Relaxed surfaces of MgZn4S5 (I-4)

Miller indices refer to the conventional cell with roughly a = 8.6 Å, c = 5.4 Å. A slab's termination, or an adsorbate's site, needn't be the most stable one. Unless it was free, the lattice is the bulk crystal's, which may come from another functional.

A (120) slab (6 Mg, 30 S and 24 Zn atoms), relaxed in r2SCAN+rVV10:
60
Lattice="5.4282 0 0 0 19.1718 0 0 0 24.0198" pbc="T T F"
S 3.977 0.04 7.035
S 4.127 11.402 7.047
S 4.086 3.845 7.129
S 4.064 7.642 7.117
S 4.143 15.419 7.072
Mg 2.963 13.412 7.517
Zn 3.013 17.275 7.639
Zn 2.998 1.955 7.674
Zn 3.007 5.74 7.682
Zn 3.016 9.552 7.671
Mg 5.359 0.006 9.02
Zn 5.357 7.685 9.027
Zn 5.332 11.475 9.011
Zn 5.336 15.336 9.044
Zn 5.353 3.848 9.059
S 1.252 5.765 9.129
S 1.32 1.986 9.202
S 1.286 9.582 9.156
S 1.22 13.407 9.165
S 1.323 17.195 9.164
S 3.945 11.513 10.927
S 4.06 3.783 11.045
S 4.067 7.726 11.018
Zn 2.627 13.443 11.048
S 4.004 15.338 11.002
Zn 2.652 1.922 11.138
Mg 2.642 5.756 11.136
Zn 2.645 9.578 11.076
Zn 2.638 17.238 11.107
S 3.965 19.164 11.058
Zn 5.352 0.017 12.913
Zn 5.359 7.677 12.944
Mg 5.356 11.498 12.884
Zn 5.366 15.333 12.882
S 1.29 1.917 13.018
Zn 5.342 3.811 12.972
S 1.353 9.529 13.002
S 1.346 13.471 12.975
S 1.251 17.263 12.962
S 1.231 5.742 13.093
S 4.034 15.269 14.817
S 4.038 0.06 14.855
S 3.934 3.847 14.855
S 4 7.673 14.863
S 3.966 11.489 14.89
Zn 2.622 1.919 14.976
Zn 2.618 5.78 15.008
Zn 2.643 9.569 14.993
Zn 2.638 13.406 14.96
Mg 2.645 17.248 15
Zn 0.302 7.703 16.349
Zn 0.293 11.515 16.338
Zn 0.284 15.299 16.346
Zn 0.299 19.151 16.381
Mg 0.249 3.843 16.502
S 1.429 1.836 16.948
S 1.35 9.613 16.903
S 1.372 13.41 16.891
S 1.413 5.853 16.973
S 1.263 17.214 16.985

A (312) slab (6 Mg, 30 S and 24 Zn atoms), relaxed in r2SCAN+rVV10 with the first 20 atoms held:
60
Lattice="6.6425 0 0 2.2065 15.6591 0 0 0 24.0439" pbc="T T F"
S 5.563 3.932 10.996
S 1.135 0.823 11.129
Zn 1.114 3.154 11.062
Zn 5.55 6.258 11.078
S 3.33 6.971 11.062
Mg 3.316 9.397 11.067
S 7.67 10.204 11.081
Zn 7.727 12.531 11.05
S 5.528 13.312 11.067
Zn 5.514 15.645 11.079
S 2.236 13.329 12.915
S 4.439 0.709 12.98
Mg 4.424 3.135 12.985
S 2.136 3.942 12.999
Zn 2.193 6.269 12.969
S 6.637 7.05 12.985
Zn 6.623 9.383 12.997
S 4.451 10.22 13.048
Zn 4.429 12.551 12.98
Zn 2.224 15.655 12.996
S 1.131 0.772 7.05
S 5.507 3.779 7.093
S 3.162 7.038 7.115
S 7.655 10.138 7.126
S 5.496 13.295 7.152
Mg 5.296 6.094 7.534
Zn 2.991 9.211 7.645
Zn 0.862 2.916 7.655
Zn 7.442 12.303 7.681
Zn 5.265 15.475 7.666
Zn 4.453 3.162 9.049
Mg 0.035 0.017 9.072
Zn 2.231 6.282 9.091
Zn 6.661 9.422 9.092
S 4.456 10.202 9.08
Zn 4.47 12.539 9.084
S 4.396 0.826 9.196
S 2.243 3.937 9.158
S 6.682 7.091 9.215
S 2.241 13.25 9.159
S 3.357 7.079 14.832
S 1.136 0.81 14.877
S 7.766 10.121 14.894
S 5.485 13.357 14.888
Zn 3.342 0.029 14.961
Zn 1.13 3.149 14.996
S 5.579 3.959 14.967
Zn 5.561 6.307 14.967
Zn 3.354 9.411 14.974
Mg 7.767 12.548 14.976
Zn 4.163 2.901 16.405
Zn 6.302 9.202 16.376
Zn 4.121 12.35 16.4
Zn 8.603 15.474 16.383
Mg 1.967 6.097 16.52
S 4.402 0.723 16.897
S 4.348 10.171 16.923
S 2.177 3.78 16.953
S 6.479 7.046 16.953
S 2.2 13.33 17.001

A (100) slab (3 Mg, 15 S and 12 Zn atoms), relaxed in r2SCAN+rVV10:
30
Lattice="5.4282 0 0 0 8.5739 0 0 0 28.0825" pbc="T T F"
S 3.977 5.325 7.935
Zn 5.408 3.768 8.201
S 1.444 2.355 8.788
Zn 5.057 6.763 9.354
S 4.008 0.102 9.688
Mg 2.696 4.208 9.753
Zn 0.075 1.607 10.577
S 1.357 6.046 10.646
Zn 2.78 7.801 11.422
S 4.196 3.389 11.488
S 1.446 0.899 12.308
Zn 0.041 5.131 12.372
S 4.049 6.805 13.138
Zn 2.782 2.594 13.174
Mg 0.018 0 14.041
S 1.42 4.287 14.041
S 4.049 1.769 14.944
Zn 2.782 5.98 14.909
Zn 0.041 3.442 15.71
S 1.446 7.675 15.774
S 4.196 5.185 16.595
Zn 2.78 0.773 16.661
S 1.357 2.528 17.436
Zn 0.075 6.967 17.506
Mg 2.696 4.366 18.33
S 4.008 8.472 18.394
Zn 5.057 1.811 18.729
S 1.444 6.219 19.295
Zn 5.408 4.806 19.881
S 3.977 3.249 20.147

A (130) slab (8 Mg, 40 S and 32 Zn atoms), relaxed in r2SCAN+rVV10 with the first 30 atoms held:
80
Lattice="10.8564 0 0 2.7141 13.5565 0 0 0 25.1652" pbc="T T F"
S 4.017 11.133 10.63
S 9.446 11.133 10.63
Zn 2.71 13.037 10.954
Zn 8.138 13.037 10.954
S 1.357 1.356 11.227
S 6.785 1.356 11.227
Zn 5.424 3.231 11.5
Zn 10.852 3.231 11.5
S 1.303 5.135 11.824
S 6.731 5.135 11.824
Zn 5.433 7.052 12.063
Zn 10.861 7.052 12.063
S 6.839 8.892 12.295
S 12.267 8.892 12.295
Mg 5.428 10.845 12.583
Mg 10.856 10.845 12.583
S 6.839 12.798 12.87
S 12.267 12.798 12.87
Zn 2.718 1.082 13.102
Zn 8.147 1.082 13.102
S 4.017 2.999 13.341
S 9.446 2.999 13.341
Zn 2.71 4.903 13.665
Zn 8.138 4.903 13.665
S 4.071 6.778 13.938
S 9.499 6.778 13.938
Zn 2.71 8.654 14.212
Zn 8.138 8.654 14.212
S 4.017 10.557 14.536
S 9.446 10.557 14.536
S 7.282 1.92 7.213
S 1.291 1.971 7.348
Mg 9.783 1.689 7.717
S 6.84 5.709 7.803
S 1.588 5.882 7.835
Zn 6.022 3.617 8.07
Zn 11.484 3.944 8.174
S 6.867 9.479 8.403
S 12.342 9.479 8.381
Zn 5.813 7.504 8.661
Zn 11.257 7.541 8.731
S 6.856 13.273 9.022
S 12.166 13.2 9.071
Zn 7.593 1.031 9.209
Zn 2.648 1.472 9.205
Zn 11.161 11.168 9.163
Zn 5.814 11.306 9.197
S 4.205 3.353 9.494
S 9.646 3.476 9.533
Mg 8.164 5.375 9.795
Mg 2.843 5.36 9.853
S 4.128 7.381 10.184
S 9.529 7.367 10.183
Zn 2.714 9.227 10.34
Zn 8.104 9.222 10.331
Zn 2.714 12.477 14.83
Zn 8.101 12.455 14.829
S 6.83 0.744 14.965
S 1.396 0.777 14.998
Mg 5.542 2.763 15.319
Mg 10.884 2.765 15.367
S 1.506 4.66 15.631
S 6.914 4.765 15.666
Zn 5.358 6.634 15.956
Zn 10.288 7.166 15.959
Zn 5.81 10.329 15.955
Zn 11.163 10.584 16.013
S 6.864 8.377 16.143
S 12.161 8.535 16.098
Zn 3.118 0.532 16.45
Zn 8.512 0.696 16.492
S 6.88 12.133 16.754
S 12.325 12.297 16.789
Zn 3.328 4.163 17
Zn 8.738 4.554 17.088
S 4.291 2.22 17.33
S 9.555 2.464 17.365
Mg 1.641 6.458 17.419
S 3.999 6.143 17.812
S 9.996 6.248 17.945
